Relaxed structures from a DFT study of an O vacancy near the interface of amorphous ZrO2 on amorphous Al2O3

They can include metastable forms and reference structures, such as a clean host or a free molecule. Learned potentials proposed many of the starting structures, and made any amorphous part.

A periodic cell (Al52O157Zr40, charge +2), relaxed in HSE06:
249
Lattice="11 0 0 0 11 0 0 0 23.5601" pbc="T T T"
O 0.874 4.519 0.236
Zr 0.217 6.584 0.322
O 7.193 7.142 0.325
Zr 1.139 9.546 0.334
Zr 4.667 2.268 0.448
O 4.071 5.343 0.403
O 2.385 0.164 0.551
O 9.675 3.124 0.552
Zr 8.13 1.856 0.75
Zr 8.006 8.888 0.92
O 8.774 10.947 0.865
O 9.976 8.212 1.026
Zr 4.498 9.999 1.076
O 4.437 7.713 1.448
O 7.522 4.933 1.523
O 1.469 7.728 1.551
O 0.965 1.972 1.675
O 6.37 9.848 1.722
O 4.351 1.044 2.023
Zr 5.457 5.697 1.967
O 5.049 3.626 2.064
O 10.265 5.745 2.124
Zr 0.121 3.8 2.23
O 0.632 10.028 2.299
O 7 1.51 2.459
O 3.269 9.802 2.683
Zr 2.107 0.597 2.773
Zr 10.671 8.292 2.969
O 8.521 9.075 3.024
O 1.718 4.369 3.119
Zr 8.438 5.358 3.323
O 6.782 6.693 3.296
Zr 3.015 7.86 3.26
O 3.995 6.076 3.389
Zr 7.388 10.749 3.539
Zr 5.238 2.286 3.591
O 9.601 3.622 3.637
O 1.209 7.169 3.979
O 9.091 0.743 4.14
O 3.346 1.562 4.148
O 7.045 3.932 4.162
O 9.444 7.029 4.306
O 6.04 9.523 4.438
O 1.026 0.753 4.486
O 4.542 3.809 4.742
Zr 2.836 4.853 4.679
Zr 7.513 7.939 4.84
O 10.921 9.073 4.9
O 6.569 1.377 5.009
Zr 8.398 2.519 4.98
O 3.483 8.321 5.147
Zr 10.395 10.886 5.505
O 8.435 9.687 5.615
O 1.817 3.351 5.651
O 7.567 6.012 5.699
Zr 0.163 7.166 5.777
Zr 2.382 1.378 5.989
Zr 5.962 4.679 5.996
O 1.734 5.861 6.112
Zr 4.81 9.389 6.173
O 4.215 0.363 6.314
O 10.044 1.955 6.261
O 10.27 5.431 6.435
O 4.228 5.791 6.495
O 7.802 3.535 6.649
O 6.513 8.279 6.603
O 1.329 10.857 6.789
O 4.969 3.18 7.193
Zr 0.747 4.133 7.21
O 1.086 8.021 7.385
Zr 5.76 1.313 7.535
O 9.934 10.42 7.531
O 7.781 0.777 7.637
Zr 8.516 5.36 7.556
Zr 7.885 9.538 7.619
Zr 2.929 6.831 7.666
O 1.633 2.347 7.905
O 8.951 7.552 7.894
O 6.467 5.252 7.99
O 3.772 8.67 7.964
O 5.862 10.248 7.985
Zr 9.519 1.618 8.214
O 10.017 3.744 8.378
Zr 0.744 9.817 8.392
O 1.594 5.406 8.527
O 4.024 0.937 8.902
Zr 5.103 4.196 8.999
O 6.179 2.391 9.252
O 0.02 0.725 9.414
O 4.106 6.03 9.447
O 8.639 5.578 9.589
O 8.428 9.494 9.64
Zr 4.33 9.968 9.555
Zr 2.288 1.722 9.735
O 3.209 3.615 9.782
O 2.2 10.351 9.784
Zr 9.399 7.517 9.974
O 0.048 8.716 10.04
O 8.997 2.187 10.108
O 5.777 8.476 10.221
O 2.26 7.348 10.294
Zr 2.125 5.292 10.489
Zr 9.599 4.093 10.604
O 0.742 3.733 10.695
O 5.777 10.947 10.75
O 5.62 4.074 11.037
Zr 5.596 1.901 11.116
O 10.595 6.093 11.123
Zr 4.484 7.215 11.112
Zr 10.192 0.776 11.306
Zr 7.254 9.662 11.258
O 3.692 1.63 11.441
Zr 1.544 8.887 11.523
O 3.638 9.039 11.473
O 1.304 1.385 11.64
O 8.388 7.882 11.653
O 8.243 0.363 11.996
O 8.287 4.41 12.138
Al 6.578 4.825 12.244
O 3.197 5.907 12.236
O 6.166 6.554 12.262
O 10.907 10.14 12.308
O 10.186 2.43 12.422
Al 0.82 3.072 12.364
Al 2.713 1.172 12.854
O 6.417 2.144 12.932
Al 10.727 6.241 12.895
O 1.101 7.43 13.018
O 0.546 4.678 13.228
Al 7.53 7.371 13.186
O 6.936 9.136 13.243
O 2.08 10.459 13.41
Al 8.052 1.307 13.545
O 2.143 2.81 13.549
O 9.056 6.282 13.715
O 4.211 0.6 13.769
Al 2.67 6.613 13.839
O 6.606 4.623 14.017
Al 0.315 10.626 14.019
Al 8.389 4.557 14.192
O 9.55 0.425 14.299
O 3.498 8.191 14.257
Al 5.515 1.577 14.358
O 8.619 2.798 14.415
Al 3.532 10.024 14.46
O 6.872 0.538 14.745
O 4.274 5.868 14.693
Al 1.418 4.029 14.792
Al 6.747 9.789 14.874
O 6.776 7.405 14.99
O 0.739 1.14 15.089
Al 10.117 2.046 15.092
Al 5.328 4.576 15.179
O 1.713 5.81 15.224
Al 4.884 7.518 15.246
O 10.903 9.577 15.355
O 10.788 3.675 15.53
O 5.107 9.508 15.548
O 5.047 2.803 15.558
O 8.09 9.486 15.986
O 3.073 10.905 15.959
O 8.411 5.024 16.078
Al 9.514 10.607 16.084
Al 2.104 1.376 16.201
O 2.261 3.199 16.173
Al 8.119 7.649 16.209
O 9.779 7.343 16.476
O 9.466 1.324 16.594
Al 9.982 4.584 16.787
Al 10.898 8.589 16.795
O 5.756 4.976 16.862
Al 1.545 6.188 16.939
O 4.458 7.229 16.951
Al 4.285 10.391 17.218
Al 5.296 2.479 17.388
O 1.43 7.891 17.401
O 6.975 2.907 17.521
Al 7.414 4.633 17.539
O 5.321 0.768 17.714
O 0.132 5.48 17.724
O 7.276 7.323 17.722
O 10.252 9.992 17.715
Al 8.493 2.096 17.789
O 2.718 5.271 17.832
O 2.516 1.575 17.907
Al 4.423 5.533 17.874
Al 2.436 3.405 17.983
O 9.301 3.633 18.115
Al 5.627 7.77 18.122
O 5.46 9.455 18.268
O 2.885 10.069 18.381
O 4.266 3.509 18.547
O 8.128 0.7 18.735
Al 6.756 10.537 18.848
Al 2.009 8.678 18.9
O 1.085 3.586 19.194
O 7.682 5.349 19.156
O 5.06 6.488 19.225
Al 2.629 0.532 19.434
Al 8.049 7.212 19.395
Al 10.561 10.501 19.405
Al 0.083 5.051 19.489
O 7.685 9.075 19.557
O 0.815 0.717 19.709
O 0.505 9.031 19.777
O 9.672 6.873 19.914
O 2.905 7.965 20.222
O 1.045 6.272 20.34
O 2.8 2.07 20.383
Al 1.06 2.332 20.445
O 7.666 2.789 20.407
Al 8.423 4.386 20.43
O 6.537 0.184 20.51
Al 8.101 1.069 20.573
Al 4.028 3.328 20.558
O 9.519 10.954 20.736
O 10.13 4.223 20.824
Al 10.975 7.657 20.752
O 3.576 10.646 20.805
O 5.411 4.443 20.903
Al 5.642 6.158 20.876
O 7.037 7.185 20.934
Al 2.651 6.347 21.083
O 2.913 4.57 21.313
Al 7.112 8.95 21.255
Al 3.84 8.935 21.406
Al 5.096 0.291 21.524
O 5.053 2.15 21.52
Al 6.495 3.276 21.726
O 4.35 6.948 21.83
O 5.496 9.353 21.805
O 7.602 4.718 22.016
O 0.538 2.504 22.128
O 8.33 1.291 22.364
O 0.28 8.141 22.423
O 8.307 9.375 22.474
Al 9.386 10.847 22.579
Al 10.471 3.906 22.669
O 2.119 6.387 22.847
O 9.71 5.608 23.003
O 0.111 0.061 23.054
Al 2.607 4.55 23.132
O 3.152 8.883 23.117
O 5.082 0.39 23.288
O 2.837 2.787 23.424
Al 1.311 1.545 23.501
O 6.532 2.85 23.468
Al 8.006 5.627 23.482
Al 3.656 7.094 23.52

A periodic cell (Al52O157Zr40, charge +1, net moment 1 μB), relaxed in HSE06:
249
Lattice="11 0 0 0 11 0 0 0 23.5601" pbc="T T T"
Al 3.368 7.142 0.127
O 0.786 4.503 0.2
Zr 0.108 6.551 0.245
Zr 4.704 2.228 0.394
O 7.3 7.329 0.37
Zr 1.161 9.473 0.37
O 9.654 3.105 0.547
O 2.376 0.134 0.615
O 3.837 5.4 0.561
Zr 8.16 1.819 0.789
O 8.903 10.953 0.889
Zr 8.123 8.991 0.999
O 10.161 8.287 1.081
Zr 4.558 9.985 1.094
O 1.753 7.567 1.299
O 4.468 7.754 1.467
O 7.428 5.035 1.552
O 0.931 1.952 1.683
O 6.443 9.921 1.755
O 4.412 1.048 1.988
O 5.044 3.625 2
Zr 5.343 5.732 1.97
O 10.228 5.811 2.107
Zr 0.077 3.801 2.203
O 0.799 9.84 2.389
O 7.044 1.53 2.516
O 3.379 9.841 2.733
Zr 2.131 0.576 2.773
Zr 10.629 8.175 3.097
O 8.541 9.049 3.085
O 1.638 4.351 3.16
Zr 8.345 5.356 3.335
Zr 2.979 7.915 3.283
O 3.931 6.117 3.416
O 6.695 6.703 3.367
Zr 5.235 2.332 3.561
O 9.53 3.618 3.571
Zr 7.373 10.757 3.629
O 1.205 7.183 3.942
O 9.112 0.753 4.126
O 3.352 1.55 4.129
O 6.988 3.917 4.164
O 9.377 6.982 4.363
O 1.019 0.736 4.476
O 6.006 9.49 4.466
O 4.482 3.85 4.7
Zr 2.756 4.926 4.695
Zr 7.467 7.921 4.875
O 6.556 1.357 5.016
Zr 8.387 2.511 4.964
O 10.826 9 5.019
O 3.451 8.34 5.198
Zr 10.397 10.889 5.515
O 8.366 9.788 5.586
O 1.866 3.364 5.705
O 7.52 5.986 5.709
Zr 2.363 1.373 5.981
Zr 5.898 4.685 5.993
Zr 10.941 7.148 6.046
O 1.63 5.909 6.149
Zr 4.777 9.409 6.197
O 4.166 0.381 6.33
O 9.995 1.934 6.271
O 10.237 5.185 6.297
O 4.168 5.816 6.471
O 7.738 3.49 6.639
O 6.539 8.311 6.662
O 1.277 10.872 6.79
O 4.913 3.218 7.205
Zr 0.755 4.121 7.239
O 1.122 8.079 7.438
Zr 8.527 5.269 7.513
Zr 5.705 1.378 7.575
O 9.392 7.321 7.619
Zr 7.812 9.721 7.572
O 9.895 10.461 7.556
O 7.747 0.825 7.703
Zr 2.893 6.878 7.657
O 1.551 2.303 7.941
O 6.456 5.259 7.972
O 3.781 8.697 7.99
O 5.821 10.311 7.968
Zr 9.544 1.618 8.263
O 10.013 3.734 8.411
Zr 0.714 9.863 8.447
O 1.57 5.449 8.539
O 4.01 0.993 8.931
Zr 5.106 4.238 9.032
O 6.158 2.433 9.276
O 10.956 0.706 9.525
O 8.611 5.592 9.54
O 4.091 6.057 9.463
O 8.351 9.264 9.485
Zr 4.296 10.019 9.579
Zr 2.231 1.766 9.796
O 3.224 3.617 9.759
O 2.175 10.425 9.784
Zr 9.445 7.449 9.921
O 0.049 8.696 10.035
O 8.947 2.195 10.116
O 5.741 8.507 10.222
O 2.274 7.379 10.354
Zr 2.159 5.313 10.489
O 0.82 3.738 10.646
Zr 9.585 4.075 10.624
O 5.799 10.964 10.717
Zr 5.545 1.903 11.137
O 5.557 4.063 11.078
O 10.589 6.07 11.117
Zr 4.434 7.281 11.136
Zr 7.263 9.623 11.195
Zr 10.153 0.861 11.468
O 3.643 1.587 11.476
O 3.625 9.129 11.459
O 8.427 7.851 11.595
Zr 1.52 8.936 11.586
O 1.243 1.441 11.745
O 8.187 0.359 11.918
O 8.205 4.467 12.131
O 3.222 5.891 12.236
O 6.141 6.581 12.232
O 10.149 2.743 12.261
Al 6.489 4.849 12.281
O 10.901 10.102 12.291
Al 0.852 3.183 12.362
Al 2.667 1.21 12.934
O 6.4 2.11 12.945
Al 10.746 6.272 12.884
O 1.1 7.454 13.043
Al 7.541 7.358 13.129
O 0.648 4.778 13.229
O 6.986 9.119 13.171
O 2.062 10.442 13.377
Al 8.055 1.342 13.507
O 2.175 2.896 13.542
O 9.076 6.3 13.704
Al 2.704 6.577 13.843
O 4.159 0.66 13.87
O 9.764 0.735 13.853
O 6.579 4.647 14.048
Al 8.365 4.554 14.115
O 3.523 8.178 14.125
Al 0.262 10.645 14.062
Al 5.558 1.53 14.424
O 8.606 2.825 14.435
Al 3.523 9.999 14.418
O 6.978 0.484 14.71
O 4.319 5.892 14.707
Al 1.471 4.039 14.838
Al 6.832 9.718 14.837
O 6.772 7.358 14.917
O 0.824 1.172 15.034
Al 10.184 2.101 15.055
Al 4.882 7.566 15.194
Al 5.343 4.63 15.292
O 1.85 5.789 15.29
O 5.152 9.514 15.393
O 10.77 9.642 15.433
O 10.779 3.802 15.489
O 5.157 2.845 15.552
O 8.181 9.263 15.891
O 8.366 5.143 16.016
O 2.951 10.679 15.956
Al 8.154 7.402 16.12
Al 2.13 1.251 16.219
O 2.306 3.129 16.178
O 9.896 7.064 16.432
O 9.65 1.278 16.523
Al 10.092 5.034 16.632
Al 9.278 10.505 16.617
Al 10.96 8.463 16.729
O 4.334 7.51 16.86
O 5.765 4.938 17.039
Al 1.98 6.149 17.029
Al 4.294 10.196 17.14
O 5.135 0.7 17.335
Al 5.378 2.35 17.307
O 1.497 7.827 17.414
Al 7.486 4.545 17.46
O 7.067 2.795 17.584
O 0.461 5.385 17.673
O 7.321 7.299 17.686
Al 8.59 1.898 17.783
O 8.039 0.164 17.868
O 2.412 1.474 17.93
O 10.302 9.725 17.866
Al 2.488 3.296 17.959
O 9.323 3.748 18.013
O 3.039 5.16 18.026
Al 5.593 7.674 18.023
O 5.559 9.397 18.241
O 2.949 9.993 18.397
O 4.304 3.175 18.543
Al 4.76 5.009 18.562
Al 2.1 8.6 18.913
Al 6.931 10.277 18.867
O 7.703 5.267 19.09
O 1.194 3.493 19.223
O 5.199 6.571 19.318
Al 2.693 0.439 19.435
Al 0.299 5.016 19.42
Al 8.087 7.086 19.372
Al 10.665 10.373 19.49
Al 8.766 4.043 19.747
O 9.788 6.799 19.721
O 7.82 8.956 19.662
O 0.877 0.595 19.782
O 0.645 8.963 19.874
O 3.031 7.925 20.226
O 6.657 0.403 20.261
O 1.186 6.242 20.276
O 5.356 4.42 20.364
O 2.808 1.944 20.463
Al 1.073 2.227 20.455
Al 8.215 1.227 20.639
Al 3.993 3.205 20.567
O 9.492 10.946 20.649
O 7.762 2.985 20.694
O 10.218 4.211 20.714
Al 0.029 7.544 20.686
O 3.744 10.601 20.763
O 7.244 7.036 21.005
Al 5.758 6.084 21.081
Al 2.777 6.323 21.084
Al 5.265 0.255 21.437
O 3.023 4.515 21.364
Al 7.299 8.748 21.352
Al 3.995 8.871 21.403
O 5.091 2.221 21.583
Al 6.426 3.441 21.745
O 5.694 9.367 21.668
O 4.385 6.932 21.939
O 0.509 2.46 22.127
O 8.418 1.234 22.394
O 6.574 5.071 22.409
O 0.16 8.034 22.381
O 8.449 9.352 22.512
Al 9.468 10.818 22.543
Al 10.402 3.859 22.613
O 2.026 6.326 22.728
O 9.502 5.492 22.936
O 0.181 10.993 23.01
Al 2.55 4.536 23.146
O 3.186 8.921 23.084
O 5.115 0.333 23.222
O 2.828 2.763 23.45
O 6.615 2.762 23.449
Al 1.321 1.517 23.514
Al 7.811 5.726 23.484

A periodic cell (Al52O157Zr40), relaxed in HSE06:
249
Lattice="11 0 0 0 11 0 0 0 23.5601" pbc="T T T"
Al 3.287 7.123 0.083
O 0.71 4.494 0.157
Zr 0.03 6.538 0.172
Zr 4.628 2.236 0.431
Zr 1.094 9.454 0.384
O 9.609 3.071 0.52
O 7.162 7.267 0.454
O 2.288 0.136 0.583
O 3.742 5.397 0.55
Zr 8.114 1.792 0.787
Zr 8.068 8.908 1.032
Zr 4.475 9.968 1.037
O 10.107 8.269 1.059
O 1.664 7.548 1.258
O 4.378 7.745 1.426
O 8.573 10.949 1.392
O 7.413 4.995 1.591
O 0.86 1.94 1.684
O 6.314 9.788 1.717
Zr 5.324 5.749 1.913
O 4.342 1.054 1.994
O 4.988 3.65 2.012
O 10.221 5.839 2.106
Zr 10.998 3.803 2.176
O 0.754 9.797 2.382
O 6.951 1.62 2.571
O 3.321 9.848 2.685
Zr 2.072 0.57 2.766
O 1.584 4.314 3.121
Zr 10.65 8.043 3.072
O 8.495 8.947 3.1
Zr 2.98 7.909 3.235
Zr 8.275 5.34 3.396
O 3.924 6.115 3.381
O 6.652 6.695 3.372
Zr 7.408 10.777 3.37
Zr 5.166 2.371 3.606
O 9.471 3.587 3.564
O 1.265 7.066 3.892
O 3.283 1.574 4.117
O 9.01 0.681 4.242
O 6.947 3.939 4.218
O 9.392 6.951 4.383
O 0.971 0.713 4.467
O 6.104 9.616 4.47
Zr 2.663 4.981 4.631
O 4.41 3.905 4.705
Zr 7.471 7.959 4.872
Zr 8.335 2.49 5.018
O 10.927 8.949 4.961
O 3.488 8.402 5.111
O 6.441 1.5 5.157
Zr 10.394 10.81 5.54
O 1.824 3.396 5.675
O 7.521 5.997 5.714
O 8.542 9.562 5.708
Zr 2.316 1.395 5.966
Zr 5.84 4.752 5.992
Zr 10.902 7.157 6.092
Zr 4.782 9.459 6.148
O 1.608 5.936 6.169
O 4.129 0.42 6.31
O 10.015 1.928 6.269
O 10.222 5.178 6.304
O 4.162 5.901 6.465
O 6.496 8.338 6.645
O 7.748 3.486 6.687
O 1.27 10.866 6.783
O 4.895 3.273 7.2
Zr 0.756 4.135 7.235
Zr 5.739 1.423 7.449
Zr 8.516 5.251 7.529
O 1.117 8.1 7.457
O 7.776 0.818 7.631
Zr 7.809 9.715 7.585
O 9.919 10.472 7.601
Zr 2.89 6.905 7.682
O 9.428 7.287 7.671
O 1.582 2.322 7.924
O 5.819 10.368 7.926
O 6.447 5.293 7.97
O 3.779 8.741 7.956
Zr 9.559 1.617 8.248
O 10.032 3.731 8.421
O 1.571 5.458 8.548
Zr 0.743 9.88 8.467
O 4.013 1.014 8.913
Zr 5.124 4.237 9.032
O 6.177 2.428 9.222
O 4.11 6.069 9.446
O 0.002 0.739 9.524
O 8.369 9.251 9.48
Zr 4.325 10.05 9.54
O 8.618 5.579 9.559
Zr 2.275 1.787 9.785
O 3.239 3.648 9.769
O 2.206 10.434 9.799
Zr 9.478 7.439 9.921
O 8.953 2.184 10.112
O 0.065 8.718 10.055
O 5.773 8.518 10.181
O 2.303 7.406 10.312
Zr 2.164 5.335 10.489
Zr 9.616 4.059 10.621
O 0.842 3.745 10.655
O 5.846 10.966 10.691
Zr 5.617 1.903 11.104
O 5.618 4.056 11.065
O 10.638 6.075 11.102
Zr 4.477 7.293 11.1
Zr 7.294 9.622 11.194
Zr 10.205 0.858 11.458
O 3.711 1.62 11.464
O 3.665 9.134 11.45
O 8.461 7.86 11.597
Zr 1.563 8.952 11.582
O 1.302 1.451 11.74
O 8.249 0.332 11.929
O 8.262 4.47 12.136
O 10.182 2.727 12.25
O 3.262 5.915 12.207
O 6.181 6.576 12.204
Al 6.543 4.845 12.275
O 10.963 10.13 12.304
Al 0.884 3.18 12.373
Al 2.738 1.226 12.918
O 6.476 2.106 12.922
Al 10.784 6.281 12.873
O 1.144 7.461 13.015
Al 7.567 7.356 13.122
O 0.68 4.784 13.225
O 6.981 9.109 13.161
O 2.112 10.485 13.41
Al 8.121 1.344 13.515
O 2.203 2.889 13.557
O 9.117 6.319 13.691
O 4.243 0.654 13.833
Al 2.764 6.587 13.814
O 9.808 0.75 13.898
O 6.633 4.643 14.039
Al 8.419 4.564 14.138
O 3.561 8.194 14.133
Al 0.313 10.689 14.08
Al 5.629 1.537 14.399
Al 3.581 10.023 14.432
O 8.649 2.833 14.452
O 7.027 0.468 14.702
O 4.395 5.883 14.663
Al 6.861 9.699 14.835
Al 1.51 4.069 14.853
O 6.792 7.345 14.908
O 0.833 1.195 15.113
Al 10.195 2.118 15.15
Al 4.916 7.552 15.186
Al 5.409 4.627 15.296
O 1.954 5.814 15.253
O 5.186 9.501 15.427
O 10.812 9.642 15.402
O 10.818 3.834 15.503
O 5.232 2.831 15.55
O 8.223 9.21 15.85
O 8.426 5.203 15.984
O 3.048 10.776 15.958
Al 8.195 7.345 16.103
Al 2.178 1.318 16.235
O 2.378 3.172 16.176
O 9.96 7.085 16.403
O 9.626 1.271 16.604
Al 10.217 5.175 16.621
Al 9.287 10.472 16.585
Al 0.032 8.468 16.688
O 4.322 7.383 16.846
O 5.836 4.9 17.048
Al 2.219 6.233 16.993
Al 4.333 10.297 17.175
Al 5.504 2.403 17.32
O 1.599 7.904 17.347
O 5.256 0.741 17.431
O 7.236 2.845 17.536
Al 7.605 4.633 17.484
O 0.683 5.488 17.553
O 7.34 7.192 17.677
O 8.007 0.007 17.84
O 10.338 9.71 17.819
O 2.464 1.526 17.942
Al 8.548 1.706 17.957
Al 2.53 3.365 17.963
Al 5.6 7.634 18
O 9.582 4.295 18.124
O 3.167 5.169 18.059
O 5.532 9.356 18.206
O 2.96 10.051 18.396
O 4.39 3.165 18.574
Al 4.875 4.982 18.615
Al 2.115 8.639 18.881
Al 6.885 10.231 18.903
O 1.17 3.528 19.152
Al 0.136 5.011 19.228
O 7.6 5.132 19.21
O 5.278 6.581 19.35
Al 2.671 0.488 19.445
Al 8 6.966 19.44
Al 10.689 10.374 19.418
Al 8.765 3.848 19.747
O 9.725 6.812 19.67
O 7.676 8.853 19.704
O 0.845 0.629 19.754
O 0.651 8.965 19.842
O 1.104 6.2 20.189
O 3.013 7.904 20.18
O 6.652 0.396 20.286
Al 1.004 2.298 20.412
O 5.323 4.43 20.438
O 2.749 1.979 20.472
O 9.445 10.853 20.545
Al 8.219 1.291 20.635
Al 3.962 3.207 20.574
Al 10.994 7.522 20.608
O 10.222 4.155 20.726
O 3.72 10.61 20.762
O 7.797 3.031 20.99
Al 2.678 6.291 21.017
O 7.241 6.959 21.145
Al 5.7 6.077 21.161
Al 5.239 0.267 21.449
O 2.967 4.508 21.354
Al 7.229 8.692 21.405
Al 3.941 8.86 21.39
O 5.045 2.22 21.598
O 5.638 9.348 21.71
Al 6.354 3.457 21.829
O 4.303 6.938 21.935
O 0.452 2.4 22.117
O 0.051 8.024 22.312
Al 9.491 10.678 22.301
O 8.422 1.052 22.45
Al 10.331 3.828 22.561
O 6.386 5.067 22.567
O 8.393 9.323 22.573
O 1.94 6.327 22.673
O 9.409 5.47 22.941
Al 2.478 4.533 23.124
O 3.101 8.916 23.055
O 0.026 10.939 23.078
O 5.06 0.346 23.226
Al 1.258 1.53 23.515
O 6.558 2.708 23.495
O 2.757 2.765 23.457
Al 7.738 5.692 23.515

A periodic cell (Al52O158Zr40), relaxed in r2SCAN:
250
Lattice="11 0 0 0 11 0 0 0 23.5601" pbc="T T T"
Al 7.807 5.719 0.013
O 0.761 4.533 0.127
Zr 0.088 6.55 0.258
Zr 1.179 9.522 0.297
Zr 4.649 2.253 0.382
O 2.379 0.177 0.511
O 9.624 3.096 0.526
O 3.917 5.381 0.485
O 6.964 7.173 0.604
Zr 8.143 1.766 0.787
Zr 7.931 8.898 1.017
O 8.802 10.836 0.955
O 9.835 8.079 1.065
Zr 4.476 10.024 1.069
O 4.366 7.775 1.446
O 1.389 7.686 1.49
O 0.883 1.933 1.626
O 7.515 4.943 1.623
O 6.316 9.902 1.815
Zr 5.458 5.753 1.895
O 4.341 1.052 1.986
O 5.056 3.633 2.018
O 10.239 5.714 2.12
Zr 0.039 3.775 2.18
O 0.597 9.995 2.254
O 7.018 1.504 2.55
O 3.211 9.826 2.677
Zr 2.074 0.62 2.751
Zr 10.646 8.244 2.945
O 1.687 4.305 3.051
O 8.475 9.046 3.097
Zr 2.977 7.87 3.254
Zr 8.395 5.33 3.399
O 3.957 6.098 3.361
O 6.694 6.67 3.394
Zr 5.232 2.323 3.555
Zr 7.36 10.739 3.624
O 9.577 3.588 3.654
O 1.182 7.107 3.962
O 3.33 1.576 4.12
O 9.096 0.732 4.172
O 7.001 3.885 4.204
O 9.426 7.01 4.326
O 1.008 0.752 4.476
O 5.989 9.486 4.476
Zr 2.767 4.873 4.607
O 4.487 3.834 4.714
Zr 7.482 7.908 4.878
O 10.913 9.056 4.888
Zr 8.383 2.491 5.029
O 6.534 1.356 5.1
O 3.407 8.327 5.16
Zr 10.404 10.868 5.526
O 1.797 3.349 5.635
O 8.401 9.705 5.634
O 7.581 5.96 5.703
Zr 0.118 7.147 5.794
Zr 2.381 1.38 5.99
Zr 5.902 4.699 5.992
O 1.703 5.852 6.112
Zr 4.767 9.379 6.185
O 4.199 0.36 6.284
O 10.058 1.967 6.293
O 10.234 5.376 6.414
O 4.216 5.845 6.475
O 6.481 8.242 6.648
O 7.755 3.482 6.709
O 1.337 10.842 6.788
O 4.91 3.188 7.176
Zr 0.73 4.118 7.209
O 1.05 8.02 7.393
Zr 5.774 1.333 7.478
O 7.793 0.761 7.648
Zr 8.49 5.315 7.584
Zr 7.857 9.539 7.631
O 9.945 10.417 7.558
Zr 2.898 6.843 7.673
O 8.979 7.534 7.843
O 1.586 2.329 7.911
O 6.432 5.267 7.99
O 3.716 8.703 7.979
O 5.839 10.273 7.968
Zr 9.534 1.592 8.262
O 10.001 3.743 8.416
Zr 0.747 9.82 8.431
O 1.563 5.419 8.535
O 3.966 0.962 8.86
Zr 5.075 4.176 9.006
O 6.159 2.375 9.249
O 4.09 6.034 9.424
O 0.006 0.724 9.513
O 8.601 5.588 9.609
O 8.448 9.489 9.62
Zr 4.296 10.022 9.554
Zr 2.225 1.748 9.775
O 3.204 3.627 9.779
O 2.183 10.392 9.837
Zr 9.417 7.505 9.94
O 0.066 8.694 10.039
O 8.938 2.175 10.122
O 5.79 8.494 10.162
O 2.286 7.39 10.289
Zr 2.113 5.33 10.509
O 0.813 3.692 10.62
Zr 9.612 4.063 10.615
O 5.757 10.953 10.728
Zr 5.596 1.895 11.148
O 5.578 4.056 11.052
O 10.652 6.075 11.088
Zr 4.482 7.252 11.078
Zr 7.248 9.662 11.227
O 3.669 1.601 11.443
Zr 10.143 0.838 11.461
O 3.672 9.082 11.503
O 8.404 7.873 11.615
Zr 1.548 8.946 11.572
O 1.262 1.409 11.761
O 8.146 0.411 11.947
O 8.23 4.45 12.141
Al 6.517 4.847 12.242
O 3.251 5.94 12.245
O 6.16 6.576 12.219
O 10.169 2.724 12.279
Al 0.881 3.146 12.342
O 10.91 10.091 12.298
Al 2.713 1.193 12.909
Al 10.771 6.279 12.864
O 6.417 2.136 12.978
O 1.128 7.465 13.029
Al 7.535 7.373 13.138
O 0.698 4.776 13.153
O 6.969 9.132 13.208
O 2.087 10.441 13.414
Al 8.059 1.351 13.536
O 2.232 2.9 13.521
O 9.093 6.31 13.669
O 4.24 0.605 13.777
O 9.765 0.734 13.841
Al 2.721 6.621 13.851
O 6.562 4.62 14.004
Al 8.361 4.562 14.105
Al 0.276 10.667 14.057
O 3.51 8.182 14.308
Al 5.572 1.515 14.421
Al 3.566 10.015 14.45
O 8.597 2.833 14.461
O 6.988 0.479 14.751
Al 1.483 4.079 14.778
O 4.297 5.877 14.776
O 6.785 7.331 14.903
Al 6.833 9.707 14.878
O 0.836 1.226 14.998
Al 10.19 2.114 15.033
Al 5.334 4.556 15.229
O 1.777 5.844 15.231
Al 4.95 7.539 15.29
O 10.791 3.828 15.413
O 10.782 9.691 15.433
O 5.155 9.52 15.469
O 5.122 2.771 15.587
O 8.344 5.218 15.943
O 8.177 9.207 15.913
O 3.056 10.911 15.933
Al 8.211 7.295 16.075
Al 2.095 1.398 16.211
O 2.301 3.241 16.168
O 9.975 7.084 16.324
O 9.68 1.257 16.485
Al 10.065 5.001 16.592
Al 9.219 10.505 16.636
Al 10.936 8.518 16.715
O 5.797 4.837 16.947
Al 1.765 6.208 16.954
O 4.791 7.29 17.034
Al 4.206 10.436 17.22
Al 5.372 2.531 17.433
O 1.517 7.916 17.366
Al 7.536 4.574 17.492
O 7.096 2.818 17.64
O 5.23 0.815 17.701
Al 8.626 1.908 17.724
O 0.36 5.474 17.683
O 7.509 7.107 17.705
O 7.959 0.194 17.772
O 9.322 3.849 17.821
O 2.379 1.577 17.923
O 2.962 5.341 17.871
O 10.257 9.736 17.887
Al 2.499 3.421 17.973
Al 4.656 5.75 17.965
O 5.351 9.505 18.181
Al 6.004 7.931 18.301
O 2.826 10.124 18.374
O 4.23 3.32 18.581
Al 6.6 10.638 18.697
Al 2.083 8.673 18.897
O 1.169 3.64 19.187
O 7.781 5.095 19.208
O 9.222 1.941 19.384
Al 0.208 5.146 19.444
O 5.369 6.609 19.35
Al 8.139 6.844 19.435
O 7.321 8.908 19.434
Al 2.61 0.557 19.464
Al 10.615 10.427 19.513
Al 8.817 3.717 19.74
O 9.845 6.869 19.727
O 0.801 0.681 19.798
O 0.668 9.042 19.89
O 3.072 7.956 20.154
O 6.629 0.501 20.269
O 1.176 6.326 20.311
Al 0.99 2.356 20.407
O 2.743 2.063 20.456
Al 4.02 3.307 20.496
O 5.432 4.385 20.587
Al 8.248 1.215 20.701
O 10.218 4.266 20.706
Al 0.043 7.644 20.722
O 3.698 10.682 20.743
O 9.366 10.664 20.705
O 7.82 3 21.002
Al 5.83 6.031 21.096
Al 2.782 6.361 21.063
O 7.327 7.035 21.055
Al 7.211 8.796 21.205
O 2.979 4.583 21.336
Al 3.971 8.957 21.339
Al 5.229 0.353 21.443
O 5.01 2.225 21.633
O 5.642 9.424 21.651
Al 6.39 3.48 21.831
O 4.434 6.96 21.878
O 0.433 2.472 22.099
O 0.148 8.123 22.419
O 8.385 1.078 22.45
O 8.284 9.216 22.541
Al 10.332 3.884 22.573
O 6.55 5.107 22.565
Al 9.386 10.641 22.579
O 2.083 6.433 22.787
O 9.461 5.534 22.953
O 3.187 8.914 23.04
O 0.1 10.981 23
Al 2.541 4.572 23.117
O 5.118 0.346 23.236
Al 1.279 1.549 23.447
O 2.765 2.804 23.443
O 6.589 2.732 23.513
Al 3.609 7.113 23.511
